Relaxed structures: Cmcm HfGe2(010) on P63/mmc Zn(0001)

5 cells of HfGe2(010) on 12 of Zn(0001), with [101] along [11-20]; the film is strained by +2.9% and −1.2% in the plane and −0.6% along its normal. The learned potential PET-MAD placed the film on the substrate, for up to three pairs of terminations. DFT then relaxed up to 6 Å on each side of the interface, with the rest of the substrate held and the rest of the film rigid, and the same atoms of each slab alone.

The interface (40 Ge, 20 Hf and 60 Zn atoms), relaxed in r2SCAN+rVV10:
120
Lattice="5.2555 0 0 -2.6277 13.6542 0 0 0 38.4" pbc="T T F"
Zn 1.306 0.759 7.117
Zn 3.934 0.759 7.117
Zn -0.008 3.034 7.117
Zn 2.62 3.034 7.117
Zn 1.306 5.31 7.117
Zn 3.934 5.31 7.117
Zn -0.008 7.586 7.117
Zn 2.62 7.586 7.117
Zn -1.322 9.861 7.117
Zn 1.306 9.861 7.117
Zn -0.008 12.137 7.117
Zn 2.62 12.137 7.117
Zn -0.005 1.516 9.495
Zn 2.623 1.516 9.495
Zn 1.309 3.792 9.495
Zn 3.937 3.792 9.495
Zn -0.005 6.068 9.495
Zn 2.623 6.068 9.495
Zn -1.319 8.344 9.495
Zn 1.309 8.344 9.495
Zn -0.005 10.619 9.495
Zn 2.623 10.619 9.495
Zn -1.319 12.895 9.495
Zn 1.309 12.895 9.495
Zn 1.314 0.759 11.791
Zn 3.942 0.759 11.791
Zn 0 3.034 11.791
Zn 2.628 3.034 11.791
Zn 1.314 5.31 11.791
Zn 3.942 5.31 11.791
Zn 0 7.586 11.791
Zn 2.628 7.586 11.791
Zn -1.314 9.861 11.791
Zn 1.314 9.861 11.791
Zn 0 12.137 11.791
Zn 2.628 12.137 11.791
Zn -0.035 1.503 14.016
Zn 2.662 1.505 14.005
Zn 1.314 3.755 14.035
Zn -1.313 12.838 14.048
Zn 3.943 3.829 14.121
Zn -0.02 6.118 14.058
Zn 2.651 6.117 14.053
Zn 0.009 10.607 14.077
Zn 2.625 10.608 14.085
Zn 1.312 12.9 14.152
Zn -1.309 8.392 14.359
Zn 1.319 8.399 14.557
Zn 1.323 0.759 16.078
Zn 1.312 5.121 16.113
Zn -0.004 2.926 16.381
Zn 2.646 2.92 16.37
Zn 2.611 12.245 16.391
Zn 0.026 12.25 16.409
Zn -0.012 7.212 16.622
Zn 2.64 7.209 16.614
Zn 0.031 9.691 16.613
Zn 2.597 9.688 16.611
Zn 3.959 0.722 16.986
Zn 3.938 5.065 16.982
Ge -1.312 11.1 18.521
Hf 1.321 0.174 18.805
Hf 1.313 11.145 18.85
Hf 1.322 5.671 18.854
Hf -1.314 8.384 18.901
Ge 1.316 2.925 19.01
Hf 3.943 2.927 18.981
Ge 1.308 8.414 19.059
Ge 3.956 0.191 19.521
Ge 3.945 5.654 19.5
Ge 2.672 9.797 21.014
Ge -0.112 12.407 21.038
Ge 0.08 1.627 21.157
Ge 2.578 4.239 21.165
Ge 0.061 7.068 21.159
Hf 2.677 1.516 21.887
Hf -0.023 4.326 21.892
Hf 2.659 7.034 21.884
Hf 0.039 9.748 21.868
Hf 2.574 12.522 21.879
Ge 1.321 0.202 24.012
Ge 3.949 0.198 24.011
Ge 1.322 2.929 24.011
Ge 3.949 2.933 24.012
Ge 1.321 5.664 24.012
Ge 3.949 5.66 24.011
Ge -1.307 8.394 24.012
Ge 1.322 8.391 24.011
Ge -1.306 11.121 24.011
Ge 1.321 11.125 24.012
Hf 0.004 1.567 26.155
Hf 2.632 4.298 26.155
Hf 0.004 7.029 26.155
Hf 2.632 9.759 26.155
Hf 0.004 12.49 26.155
Ge 2.632 1.567 26.84
Ge 0.004 4.298 26.84
Ge 2.632 7.029 26.84
Ge 0.004 9.759 26.84
Ge 2.632 12.49 26.84
Ge 1.318 0.196 28.727
Ge 3.946 2.927 28.727
Ge 1.318 5.658 28.727
Ge -1.31 8.389 28.727
Ge 1.318 11.12 28.727
Hf 3.947 0.196 29.077
Hf 1.319 2.926 29.077
Hf 3.947 5.657 29.077
Hf 1.319 8.388 29.077
Hf -1.309 11.119 29.077
Ge 0.007 1.565 31.352
Ge 2.635 1.574 31.364
Ge 0.007 4.305 31.364
Ge 2.635 4.295 31.352
Ge 0.007 7.026 31.352
Ge 2.635 7.035 31.364
Ge 0.007 9.766 31.364
Ge 2.635 9.757 31.352
Ge 0.007 12.488 31.352
Ge 2.635 12.497 31.364

The strained slab of Cmcm HfGe2(010) alone (40 Ge and 20 Hf atoms), relaxed in r2SCAN+rVV10:
60
Lattice="5.2555 0 0 -2.6277 13.6542 0 0 0 25.6" pbc="T T F"
Ge 3.957 0.167 6.445
Ge 1.329 2.898 6.445
Ge 3.957 5.629 6.445
Ge 1.329 8.359 6.445
Ge -1.299 11.09 6.445
Hf 1.329 0.167 6.624
Hf 3.957 2.897 6.624
Hf 1.329 5.628 6.624
Hf -1.299 8.359 6.624
Hf 1.329 11.09 6.624
Ge 0.015 1.531 8.673
Ge 2.642 4.262 8.673
Ge 0.015 6.993 8.673
Ge 2.642 9.724 8.673
Ge 0.015 12.455 8.673
Hf 2.642 1.531 9.469
Hf 0.015 4.262 9.469
Hf 2.642 6.993 9.469
Hf 0.015 9.724 9.469
Hf 2.642 12.455 9.469
Ge 1.328 0.168 11.609
Ge 3.956 0.164 11.608
Ge 1.329 2.895 11.608
Ge 3.956 2.898 11.609
Ge 1.328 5.629 11.609
Ge 3.956 5.626 11.608
Ge -1.3 8.36 11.609
Ge 1.329 8.356 11.608
Ge -1.299 11.087 11.608
Ge 1.328 11.091 11.609
Hf 0.011 1.533 13.753
Hf 2.639 4.264 13.753
Hf 0.011 6.994 13.753
Hf 2.639 9.725 13.753
Hf 0.011 12.456 13.753
Ge 2.639 1.533 14.437
Ge 0.011 4.264 14.437
Ge 2.639 6.995 14.437
Ge 0.011 9.725 14.437
Ge 2.639 12.456 14.437
Ge 1.325 0.162 16.324
Ge 3.953 2.893 16.324
Ge 1.325 5.624 16.324
Ge -1.303 8.354 16.324
Ge 1.325 11.085 16.324
Hf 3.954 0.161 16.674
Hf 1.326 2.892 16.674
Hf 3.954 5.623 16.674
Hf 1.326 8.354 16.674
Hf -1.301 11.085 16.674
Ge 0.015 1.53 18.95
Ge 2.642 4.261 18.95
Ge 0.015 6.992 18.95
Ge 2.642 9.723 18.95
Ge 0.015 12.454 18.95
Ge 2.642 1.54 18.962
Ge 0.014 4.271 18.962
Ge 2.642 7.001 18.962
Ge 0.014 9.732 18.962
Ge 2.642 12.463 18.962

The interface (40 Ge, 20 Hf and 60 Zn atoms), relaxed in r2SCAN+rVV10:
120
Lattice="5.2555 0 0 -2.6277 13.6542 0 0 0 38.4" pbc="T T F"
Zn 1.306 0.759 7.051
Zn 3.934 0.759 7.051
Zn -0.008 3.034 7.051
Zn 2.62 3.034 7.051
Zn 1.306 5.31 7.051
Zn 3.934 5.31 7.051
Zn -0.008 7.586 7.051
Zn 2.62 7.586 7.051
Zn -1.322 9.861 7.051
Zn 1.306 9.861 7.051
Zn -0.008 12.137 7.051
Zn 2.62 12.137 7.051
Zn -0.005 1.516 9.429
Zn 2.623 1.516 9.429
Zn 1.309 3.792 9.429
Zn 3.937 3.792 9.429
Zn -0.005 6.068 9.429
Zn 2.623 6.068 9.429
Zn -1.319 8.344 9.429
Zn 1.309 8.344 9.429
Zn -0.005 10.619 9.429
Zn 2.623 10.619 9.429
Zn -1.319 12.895 9.429
Zn 1.309 12.895 9.429
Zn 1.314 0.759 11.725
Zn 3.942 0.759 11.725
Zn 0 3.034 11.725
Zn 2.628 3.034 11.725
Zn 1.314 5.31 11.725
Zn 3.942 5.31 11.725
Zn 0 7.586 11.725
Zn 2.628 7.586 11.725
Zn -1.314 9.861 11.725
Zn 1.314 9.861 11.725
Zn 0 12.137 11.725
Zn 2.628 12.137 11.725
Zn 2.631 6.045 14.047
Zn -1.29 8.349 13.988
Zn 1.296 8.35 13.985
Zn 1.311 3.772 14.065
Zn 3.952 3.775 14.067
Zn -1.307 12.895 14.136
Zn 1.316 12.897 14.133
Zn 0.001 6.089 14.219
Zn 2.631 10.627 14.194
Zn 0.004 1.52 14.325
Zn 2.633 1.515 14.256
Zn 0.004 10.619 14.268
Zn 2.635 7.564 16.163
Zn 2.635 3.081 16.546
Zn 1.329 5.362 16.461
Zn 3.944 5.365 16.466
Zn -1.304 9.749 16.498
Zn 1.324 9.749 16.501
Zn 1.327 0.738 16.575
Zn 3.947 0.738 16.583
Zn 0.008 3.089 16.633
Zn 2.635 12.043 16.57
Zn 0.006 12.04 16.663
Zn 0.01 7.537 17.143
Ge 1.335 3.393 19.046
Ge 3.957 3.394 19.032
Ge 1.351 6.107 19.046
Ge -1.292 11.643 19.046
Ge 1.331 11.64 19.033
Ge 1.33 0.707 19.116
Ge 3.955 0.699 19.126
Ge 3.94 6.106 19.059
Ge 1.346 8.943 19.077
Ge -1.315 8.952 19.067
Hf 0.02 4.808 21.225
Hf 2.646 7.521 21.196
Hf 0.019 10.249 21.241
Hf 2.647 2.051 21.269
Hf 2.645 12.996 21.251
Ge 2.648 4.793 21.848
Ge 0.018 2.069 21.853
Ge 0.018 7.525 21.856
Ge 2.647 10.255 21.856
Ge 0.02 12.983 21.852
Ge 3.961 0.7 23.663
Ge 1.333 3.431 23.663
Ge 3.961 6.161 23.663
Ge 1.333 8.892 23.663
Ge -1.295 11.623 23.663
Hf 1.334 0.701 24.35
Hf 3.961 3.432 24.35
Hf 1.334 6.162 24.35
Hf -1.294 8.893 24.35
Hf 1.334 11.624 24.35
Ge 0.018 2.063 26.494
Ge 2.646 2.067 26.494
Ge 0.018 4.798 26.494
Ge 2.646 4.794 26.494
Ge 0.018 7.525 26.494
Ge 2.645 7.529 26.494
Ge 0.018 10.26 26.494
Ge 2.646 10.256 26.494
Ge 0.018 12.987 26.494
Ge 2.646 12.99 26.494
Hf 3.958 0.699 28.618
Hf 1.33 3.429 28.618
Hf 3.958 6.16 28.618
Hf 1.33 8.891 28.618
Hf -1.298 11.622 28.618
Ge 1.328 0.701 29.321
Ge 3.956 3.432 29.321
Ge 1.328 6.162 29.321
Ge -1.3 8.893 29.321
Ge 1.328 11.624 29.321
Hf 0.012 2.063 31.295
Hf 2.64 4.794 31.295
Hf 0.012 7.525 31.295
Hf 2.64 10.256 31.295
Hf 0.012 12.987 31.295
Ge 2.643 2.064 31.462
Ge 0.015 4.794 31.462
Ge 2.643 7.525 31.462
Ge 0.015 10.256 31.462
Ge 2.643 12.987 31.462

The strained slab of Cmcm HfGe2(010) alone (40 Ge and 20 Hf atoms), relaxed in r2SCAN+rVV10:
60
Lattice="5.2555 0 0 -2.6277 13.6542 0 0 0 25.6" pbc="T T F"
Ge 3.97 0.707 6.54
Ge 1.341 3.443 6.541
Ge 3.969 6.172 6.541
Ge 1.342 8.902 6.537
Ge -1.287 11.637 6.542
Ge 1.34 0.708 6.577
Ge 3.97 3.442 6.577
Ge 1.342 6.171 6.579
Ge -1.287 8.902 6.579
Ge 1.342 11.636 6.579
Hf 2.656 2.076 8.857
Hf 0.027 4.807 8.86
Hf 2.655 7.537 8.86
Hf 0.028 10.268 8.858
Hf 2.656 12.999 8.861
Ge 0.028 2.076 9.284
Ge 2.655 4.807 9.282
Ge 0.028 7.538 9.281
Ge 2.656 10.268 9.284
Ge 0.028 12.999 9.28
Ge 3.97 0.71 11.178
Ge 1.342 3.441 11.178
Ge 3.97 6.172 11.178
Ge 1.342 8.903 11.178
Ge -1.286 11.633 11.178
Hf 1.343 0.711 11.865
Hf 3.97 3.442 11.865
Hf 1.343 6.173 11.865
Hf -1.285 8.904 11.865
Hf 1.343 11.635 11.865
Ge 0.027 2.074 14.008
Ge 2.654 2.077 14.009
Ge 0.027 4.808 14.009
Ge 2.655 4.804 14.008
Ge 0.027 7.535 14.008
Ge 2.655 7.539 14.009
Ge 0.027 10.27 14.009
Ge 2.655 10.266 14.008
Ge 0.027 12.997 14.008
Ge 2.655 13.001 14.009
Hf 3.967 0.709 16.133
Hf 1.339 3.44 16.133
Hf 3.967 6.171 16.133
Hf 1.339 8.901 16.133
Hf -1.289 11.632 16.133
Ge 1.337 0.711 16.836
Ge 3.965 3.442 16.836
Ge 1.337 6.173 16.836
Ge -1.291 8.904 16.836
Ge 1.337 11.635 16.836
Hf 0.021 2.074 18.809
Hf 2.649 4.805 18.809
Hf 0.021 7.536 18.809
Hf 2.649 10.266 18.809
Hf 0.021 12.997 18.809
Ge 2.652 2.074 18.977
Ge 0.024 4.805 18.977
Ge 2.652 7.536 18.977
Ge 0.024 10.267 18.977
Ge 2.652 12.997 18.977
